Relaxed surfaces of SnZnIn2O6 (Ibca)

Miller indices refer to the conventional cell with roughly a = 9.9 Å, b = 9.9 Å, c = 9.9 Å. A slab's termination, or an adsorbate's site, needn't be the most stable one. Unless it was free, the lattice is the bulk crystal's, which may come from another functional.

A (111) slab (32 In, 96 O, 16 Sn and 16 Zn atoms), relaxed in r2SCAN:
160
Lattice="14.0868 0 0 -7.0489 12.2183 0 0 0 25.0835" pbc="T T F"
O 1.635 0.863 7.25
O 12.477 0.925 7.177
O 6.966 10.312 7.251
O 1.628 6.923 7.563
O 8.956 7.252 7.637
O 3.5 10.371 7.556
O 3.163 4.106 7.723
O -2.255 4.767 7.703
O -1.891 7.393 7.692
O -3.657 9.978 7.679
O 0.179 10.235 7.652
O 8.851 0.834 7.784
O 0.292 3.995 7.758
In -0.3 5.964 7.907
In 1.961 9.064 7.93
In -1.432 2.84 8.03
Zn -1.814 9.389 8.045
O 5.442 5.342 8.118
Zn 5.283 9.563 8.12
Sn 7.031 12.17 8.109
Zn 1.71 2.69 8.208
Sn 3.402 6.021 8.237
Sn -3.513 6.196 8.158
In -3.871 12.001 8.202
In 10.8 0.101 8.293
In 8.531 9.301 8.3
In 7.276 6.221 8.44
Sn 0.103 12.156 8.352
Zn 8.875 2.688 8.542
In 4.923 3.236 8.473
O 6.638 2.033 8.602
O 8.914 4.711 8.57
O 3.879 7.955 8.639
O -1.818 11.638 8.774
O 6.667 8.233 9.04
O 3.525 1.7 9.104
O 10.893 2.259 9.113
O -0.012 1.726 9.262
O 5.458 11.321 9.261
O -5.548 11.261 9.354
O -0.121 6.249 10.043
O 1.534 9.013 10.008
O -1.607 9.018 10.053
O -3.452 6.319 10.207
O 3.274 5.83 10.266
O 0.353 12.081 10.381
O 8.901 8.721 10.519
O 10.194 0.023 10.591
O 8.67 2.745 10.61
O 5.111 3.404 10.623
O 7.271 6.013 10.588
O 1.957 3.289 10.674
In 9.065 4.868 10.83
In 3.296 7.976 10.808
In 6.755 1.932 10.913
In -1.519 11.045 10.9
Sn -0.026 8.115 11.027
Sn 3.487 2.04 11.137
Sn 10.581 1.977 11.128
Zn 5.277 5.338 11.094
Sn 7.022 8.101 11.074
Zn -1.768 5.403 11.163
In 0.247 2.119 11.287
In 1.453 5.198 11.257
In -3.303 8.254 11.26
Zn -5.356 10.893 11.282
Zn 1.779 10.906 11.311
In 5.005 11.33 11.291
O 1.955 0.721 11.616
O 5.064 0.784 11.627
O 10.902 4.009 11.645
O 5.152 7.334 11.631
O 6.706 10.07 11.597
O 12.439 1.269 11.682
O 3.493 9.778 11.883
O -3.233 10.338 11.912
O -0.373 4.239 11.966
O 1.564 7.214 12.031
O -1.584 7.202 12.148
O -0.009 9.91 12.083
O 8.6 4.941 12.935
O 7.025 2.233 13
O 5.451 4.93 13.053
O 7.389 7.904 13.118
O 10.249 1.805 13.171
O 3.523 2.365 13.201
O -3.886 8.134 13.438
O -5.424 10.875 13.401
O 0.31 2.073 13.486
O 1.864 4.809 13.453
O 1.952 11.359 13.456
O 5.06 11.422 13.467
In 2.011 0.813 13.792
Zn 5.237 1.237 13.772
Zn 12.372 1.25 13.802
In 10.319 3.889 13.824
In 5.563 6.945 13.826
In 6.769 10.024 13.796
Zn 8.784 6.74 13.92
Sn 3.529 10.104 13.947
Sn -0.006 4.043 14.01
Zn 1.739 6.805 13.99
Sn -3.565 10.166 13.956
Sn 7.042 4.029 14.056
In 8.535 1.098 14.184
In 0.261 10.212 14.171
In 3.72 4.167 14.275
In -2.049 7.275 14.253
O 5.059 8.854 14.41
O -0.256 6.131 14.496
O 1.905 8.739 14.46
O -1.654 9.399 14.474
O -3.178 12.12 14.493
O -1.885 3.422 14.564
O 6.662 0.062 14.703
O 3.742 6.313 14.818
O 10.468 5.824 14.876
O 8.623 3.125 15.031
O 7.137 5.894 15.041
O 5.482 3.13 15.076
O 12.564 0.882 15.73
O 1.558 0.823 15.822
O 7.028 10.417 15.821
O 0.349 3.91 16.044
O -3.877 9.884 15.971
O 3.49 10.443 15.979
O 8.834 0.506 16.309
O 3.137 4.188 16.445
O -1.898 7.432 16.513
Zn -1.859 9.455 16.542
O 0.378 10.11 16.481
In -0.26 5.922 16.643
In 2.093 8.908 16.61
Sn -0.136 12.205 16.732
In -1.515 2.843 16.784
Sn 3.614 6.122 16.846
In -3.784 12.043 16.791
In 10.887 0.142 16.881
Sn 10.529 5.948 16.926
Zn 5.306 9.453 16.876
Zn 1.733 2.58 16.964
Zn 8.83 2.754 17.038
O 1.573 6.801 16.965
Sn 7.023 12.191 16.974
In 8.447 9.303 17.054
In 5.055 3.079 17.154
In 7.316 6.179 17.176
O 6.724 8.148 17.326
O -1.835 11.309 17.299
O 6.837 1.908 17.432
O 10.673 2.166 17.405
O 8.907 4.751 17.392
O -1.94 4.892 17.447
O 9.271 7.376 17.38
O 3.853 8.037 17.36
O 3.516 1.772 17.528
O 5.388 5.22 17.521
O 0.05 1.832 17.832
O 5.381 11.28 17.834
O -5.462 11.219 17.906

A (110) slab (16 In, 48 O, 8 Sn and 8 Zn atoms), relaxed in r2SCAN with the first 33 atoms held:
80
Lattice="8.633 0 0 -2.882 8.1377 0 0 0 27.2392" pbc="T T F"
O -0.354 2.238 10.984
Sn -1.41 4.047 11.017
O 6.167 5.856 11.05
Sn 1.466 8.116 11.017
Zn 1.658 1.879 11.247
O 6.398 0.137 11.338
O 3.834 1.973 11.303
In -1.212 6.958 12.539
O 6.223 3.121 12.589
O -0.386 4.931 12.598
O 3.874 5.351 12.635
In 7.443 1.296 12.779
In 1.686 5.365 12.779
O 0.942 7.423 12.923
O 0.938 0.755 12.97
In 4.154 3.165 13.019
O 1.968 3.267 12.96
O 3.817 8.061 14.22
Zn 7.042 4.175 14.311
O 6.404 6.258 14.255
O 3.535 1.615 14.509
Sn 1.477 2.007 14.542
Sn 4.352 6.076 14.542
O -0.582 2.399 14.575
O 2.3 5.894 14.828
Zn 1.662 7.977 14.772
O 4.887 4.09 14.863
O 0.985 0.747 16.124
In 7.432 0.849 16.064
O 2.015 3.259 16.114
O -0.871 4.729 16.16
In 4.143 2.718 16.304
In -1.615 6.786 16.304
O 3.484 2.118 7.245
O 0.901 3.938 7.178
O 6.17 5.452 7.435
O 2.438 6.596 7.399
Zn 3.971 0.146 7.519
O 1.995 0.004 7.706
Sn 1.463 2.025 7.653
Sn 4.326 6.075 7.712
O -0.566 1.839 7.756
Zn -1.084 3.844 7.799
In 1.63 4.972 8.89
In -1.598 6.79 9.146
O 4.948 7.372 9.105
O 4.919 0.656 9.15
In 4.13 2.726 9.232
O 3.778 4.822 9.161
O 6.196 3.16 9.45
O -0.432 5.002 9.411
In 7.054 1.163 9.468
O 1.944 2.796 9.491
O 1.951 6.124 10.69
O -0.583 7.944 10.658
Zn 4.161 6.261 10.871
O 4.83 6.819 16.43
O 5.351 0.888 16.514
In 1.272 5.184 16.548
O 0.47 7.202 16.562
O 7.729 2.092 17.699
O 5.074 4.005 17.796
Zn 1.292 2.173 17.892
O 3.277 1.748 18.111
Sn 7.195 4.039 18.084
O 2.575 6.294 18.086
Sn 1.485 8.109 18.141
O -1.844 6.033 18.312
Zn 4.596 6.079 18.297
O 0.631 4.184 18.424
O 5.35 0.951 19.622
In 4.525 2.924 19.605
O 0.93 1.349 19.701
In 7.434 1.271 19.693
In 1.744 5.309 19.781
O 0.481 7.035 19.757
O 4.958 7.32 19.828
In -1.575 7.477 19.786
O 6.691 3.31 19.941
O 3.269 4.245 20.498
